Relaxed structures from a DFT study of N2O adsorbed on Co(0001)

They can include metastable forms and reference structures, such as a clean host or a free molecule. Learned potentials proposed many of the starting structures, and made any amorphous part.

A slab (Co64N2O, net moment 103.8 μB), relaxed in rev-vdW-DF2 with the first 32 atoms held:
67
Lattice="9.913 0 0 -4.9565 8.5849 0 0 0 22.5" pbc="T T F"
Co 0 1.431 6
Co 2.478 1.431 6
Co 4.957 1.431 6
Co 7.435 1.431 6
Co -1.239 3.577 6
Co 1.239 3.577 6
Co 3.717 3.577 6
Co 6.196 3.577 6
Co -2.478 5.723 6
Co 0 5.723 6
Co 2.478 5.723 6
Co 4.957 5.723 6
Co -3.717 7.87 6
Co -1.239 7.87 6
Co 1.239 7.87 6
Co 3.717 7.87 6
Co 1.239 0.715 8.001
Co 3.717 0.715 8.001
Co 6.196 0.715 8.001
Co 8.674 0.715 8.001
Co 0 2.862 8.001
Co 2.478 2.862 8.001
Co 4.957 2.862 8.001
Co 7.435 2.862 8.001
Co -1.239 5.008 8.001
Co 1.239 5.008 8.001
Co 3.717 5.008 8.001
Co 6.196 5.008 8.001
Co -2.478 7.154 8.001
Co 0 7.154 8.001
Co 2.478 7.154 8.001
Co 4.957 7.154 8.001
Co 0.006 1.426 10.034
Co 4.955 1.426 10.035
Co 1.255 3.57 10.016
Co 3.729 3.571 10.032
Co 6.214 3.561 10.046
Co -2.476 5.721 10.032
Co 0.005 5.714 10.029
Co 2.484 5.715 10.03
Co 4.966 5.711 10.027
Co -1.237 7.864 10.038
Co 1.244 7.866 10.037
Co 3.721 7.858 10.016
Co 2.467 1.42 10.059
Co 7.437 1.438 10.07
Co -1.247 3.562 10.057
Co -3.714 7.879 10.055
Co 8.646 0.629 11.971
Co 3.706 0.71 11.975
Co 6.171 0.702 11.981
Co 0.04 2.941 11.98
Co 2.517 2.882 11.969
Co 4.955 2.857 11.971
Co -1.233 5.019 11.968
Co 1.246 5.015 11.966
Co 3.726 5.004 11.972
Co 6.207 5.002 11.971
Co 2.474 7.127 11.961
Co 4.967 7.108 11.965
Co -2.478 7.16 11.979
Co 0 7.152 11.974
Co 1.244 0.698 12.108
Co 7.437 2.888 12.153
N -0.042 1.573 13.232
N 8.793 1.237 13.915
O 7.807 2.197 13.894

A slab (Co64N2O, net moment 103.7 μB), relaxed in rev-vdW-DF2 with the first 32 atoms held:
67
Lattice="9.913 0 0 -4.9565 8.5849 0 0 0 22.5" pbc="T T F"
Co 0 1.431 6
Co 2.478 1.431 6
Co 4.957 1.431 6
Co 7.435 1.431 6
Co -1.239 3.577 6
Co 1.239 3.577 6
Co 3.717 3.577 6
Co 6.196 3.577 6
Co -2.478 5.723 6
Co 0 5.723 6
Co 2.478 5.723 6
Co 4.957 5.723 6
Co -3.717 7.87 6
Co -1.239 7.87 6
Co 1.239 7.87 6
Co 3.717 7.87 6
Co 1.239 0.715 8.001
Co 3.717 0.715 8.001
Co 6.196 0.715 8.001
Co 8.674 0.715 8.001
Co 0 2.862 8.001
Co 2.478 2.862 8.001
Co 4.957 2.862 8.001
Co 7.435 2.862 8.001
Co -1.239 5.008 8.001
Co 1.239 5.008 8.001
Co 3.717 5.008 8.001
Co 6.196 5.008 8.001
Co -2.478 7.154 8.001
Co 0 7.154 8.001
Co 2.478 7.154 8.001
Co 4.957 7.154 8.001
Co 0.011 1.429 10.038
Co 2.492 1.431 10.039
Co 4.963 1.432 10.044
Co 7.444 1.428 10.038
Co -1.229 3.573 10.038
Co 1.253 3.577 10.041
Co 3.727 3.574 10.043
Co 6.201 3.573 10.046
Co -2.47 5.721 10.038
Co 0.007 5.722 10.039
Co 2.487 5.715 10.044
Co 4.962 5.715 10.046
Co -3.71 7.867 10.037
Co -1.231 7.865 10.037
Co 1.248 7.866 10.036
Co 3.727 7.865 10.038
Co 1.247 0.715 11.978
Co 3.72 0.681 11.974
Co 6.203 0.716 11.975
Co 8.681 0.712 11.979
Co 2.443 2.833 12.027
Co 5.001 2.844 12.04
Co 0.009 2.859 11.981
Co 7.444 2.856 11.978
Co -1.234 5.002 11.98
Co 1.214 5.018 11.976
Co 3.726 5.047 12.034
Co 6.229 5.019 11.979
Co -2.477 7.154 11.979
Co 0.011 7.156 11.979
Co 2.486 7.152 11.974
Co 4.962 7.153 11.977
N 3.701 3.569 13.222
N 3.81 3.647 14.574
O 2.932 3.179 15.27

A slab (Co64N2O, net moment 104 μB), relaxed in rev-vdW-DF2 with the first 32 atoms held:
67
Lattice="9.913 0 0 -4.9565 8.5849 0 0 0 22.5" pbc="T T F"
Co 0 1.431 6
Co 2.478 1.431 6
Co 4.957 1.431 6
Co 7.435 1.431 6
Co -1.239 3.577 6
Co 1.239 3.577 6
Co 3.717 3.577 6
Co 6.196 3.577 6
Co -2.478 5.723 6
Co 0 5.723 6
Co 2.478 5.723 6
Co 4.957 5.723 6
Co -3.717 7.87 6
Co -1.239 7.87 6
Co 1.239 7.87 6
Co 3.717 7.87 6
Co 1.239 0.715 8.001
Co 3.717 0.715 8.001
Co 6.196 0.715 8.001
Co 8.674 0.715 8.001
Co 0 2.862 8.001
Co 2.478 2.862 8.001
Co 4.957 2.862 8.001
Co 7.435 2.862 8.001
Co -1.239 5.008 8.001
Co 1.239 5.008 8.001
Co 3.717 5.008 8.001
Co 6.196 5.008 8.001
Co -2.478 7.154 8.001
Co 0 7.154 8.001
Co 2.478 7.154 8.001
Co 4.957 7.154 8.001
Co 0.014 1.433 10.026
Co 2.481 1.425 10.035
Co 4.96 1.427 10.031
Co 7.438 1.427 10.027
Co -1.229 3.579 10.032
Co 3.722 3.573 10.025
Co 6.202 3.575 10.027
Co -2.464 5.726 10.031
Co -3.72 7.86 10.046
Co -1.24 7.863 10.036
Co 1.233 7.871 9.999
Co 3.734 7.869 10.048
Co 1.25 3.598 10.056
Co 0.024 5.718 10.051
Co 2.471 5.719 10.081
Co 4.963 5.731 10.055
Co 1.232 0.7 11.974
Co 3.72 0.705 11.971
Co 6.199 0.722 11.963
Co 8.685 0.76 11.965
Co 2.481 2.822 11.966
Co 4.983 2.837 11.962
Co 0.004 2.862 11.967
Co 7.444 2.863 11.969
Co 3.789 4.922 11.998
Co -1.226 5.006 11.972
Co 6.244 4.99 11.969
Co -2.479 7.144 11.982
Co 0.003 7.164 11.962
Co 2.459 7.246 11.98
Co 4.959 7.139 12.11
Co 1.226 4.995 12.168
N 3.58 6.498 13.264
O 1.963 5.081 13.914
N 3.304 5.395 13.92

A slab (Co64N2O, net moment 103.3 μB), relaxed in rev-vdW-DF2 with the first 32 atoms held:
67
Lattice="9.913 0 0 -4.9565 8.5849 0 0 0 22.5" pbc="T T F"
Co 0 1.431 6
Co 2.478 1.431 6
Co 4.957 1.431 6
Co 7.435 1.431 6
Co -1.239 3.577 6
Co 1.239 3.577 6
Co 3.717 3.577 6
Co 6.196 3.577 6
Co -2.478 5.723 6
Co 0 5.723 6
Co 2.478 5.723 6
Co 4.957 5.723 6
Co -3.717 7.87 6
Co -1.239 7.87 6
Co 1.239 7.87 6
Co 3.717 7.87 6
Co 1.239 0.715 8.001
Co 3.717 0.715 8.001
Co 6.196 0.715 8.001
Co 8.674 0.715 8.001
Co 0 2.862 8.001
Co 2.478 2.862 8.001
Co 4.957 2.862 8.001
Co 7.435 2.862 8.001
Co -1.239 5.008 8.001
Co 1.239 5.008 8.001
Co 3.717 5.008 8.001
Co 6.196 5.008 8.001
Co -2.478 7.154 8.001
Co 0 7.154 8.001
Co 2.478 7.154 8.001
Co 4.957 7.154 8.001
Co 0.007 1.428 10.032
Co 2.487 1.429 10.032
Co -1.233 3.569 10.027
Co 1.246 3.572 10.034
Co 3.725 3.571 10.027
Co -2.468 5.718 10.029
Co 0.008 5.718 10.034
Co 2.484 5.717 10.035
Co 4.961 5.718 10.03
Co -3.709 7.865 10.037
Co -1.229 7.864 10.027
Co 1.247 7.878 10.04
Co 3.723 7.863 10.027
Co 4.975 1.43 10.065
Co 7.432 1.429 10.067
Co 6.204 3.572 10.059
Co 1.245 0.714 11.973
Co 3.692 0.702 11.964
Co 8.712 0.7 11.966
Co 0.006 2.857 11.97
Co 2.485 2.858 11.969
Co -1.235 5.004 11.965
Co 1.244 4.996 11.977
Co 3.724 5.004 11.967
Co 6.201 5.049 11.967
Co -0.003 7.131 11.965
Co 2.495 7.13 11.966
Co -2.47 7.153 11.969
Co 4.96 7.153 11.97
Co 6.202 0.615 12.115
Co 4.927 2.887 12.057
Co 7.475 2.886 12.057
N 6.206 2.366 13.353
N 6.188 1.123 13.865
O 6.154 0.787 15.027

A slab (Co64N2O, net moment 104.1 μB), relaxed in rev-vdW-DF2 with the first 32 atoms held:
67
Lattice="9.913 0 0 -4.9565 8.5849 0 0 0 22.5" pbc="T T F"
Co 0 1.431 6
Co 2.478 1.431 6
Co 4.957 1.431 6
Co 7.435 1.431 6
Co -1.239 3.577 6
Co 1.239 3.577 6
Co 3.717 3.577 6
Co 6.196 3.577 6
Co -2.478 5.723 6
Co 0 5.723 6
Co 2.478 5.723 6
Co 4.957 5.723 6
Co -3.717 7.87 6
Co -1.239 7.87 6
Co 1.239 7.87 6
Co 3.717 7.87 6
Co 1.239 0.715 8.001
Co 3.717 0.715 8.001
Co 6.196 0.715 8.001
Co 8.674 0.715 8.001
Co 0 2.862 8.001
Co 2.478 2.862 8.001
Co 4.957 2.862 8.001
Co 7.435 2.862 8.001
Co -1.239 5.008 8.001
Co 1.239 5.008 8.001
Co 3.717 5.008 8.001
Co 6.196 5.008 8.001
Co -2.478 7.154 8.001
Co 0 7.154 8.001
Co 2.478 7.154 8.001
Co 4.957 7.154 8.001
Co -0.001 1.421 10.041
Co 2.485 1.431 10.029
Co 4.974 1.421 10.043
Co -1.235 3.57 10.03
Co 1.243 3.575 10.034
Co 3.721 3.571 10.029
Co 6.202 3.573 10.029
Co -2.472 5.72 10.03
Co 0.008 5.723 10.031
Co 2.486 5.728 10.041
Co 4.96 5.725 10.044
Co -3.718 7.865 10.044
Co -1.233 7.866 10.029
Co 3.726 7.865 10.038
Co 7.427 1.411 10.074
Co 1.252 7.886 10.074
Co 1.281 0.734 11.965
Co 3.699 0.708 11.958
Co 8.695 0.761 12.039
Co 0.006 2.865 11.968
Co 2.475 2.863 11.972
Co 4.953 2.881 11.958
Co 7.45 2.879 11.963
Co -1.232 5.003 11.977
Co 1.24 5.001 11.968
Co 3.722 4.962 11.965
Co 6.209 5.002 11.966
Co -2.467 7.145 11.966
Co -0.008 7.132 11.963
Co 2.449 7.112 12.038
Co 6.139 0.747 12.12
Co 5.023 7.116 12.052
O 3.734 7.859 13.146
N 6.11 0.755 13.951
N 6.104 0.752 15.069
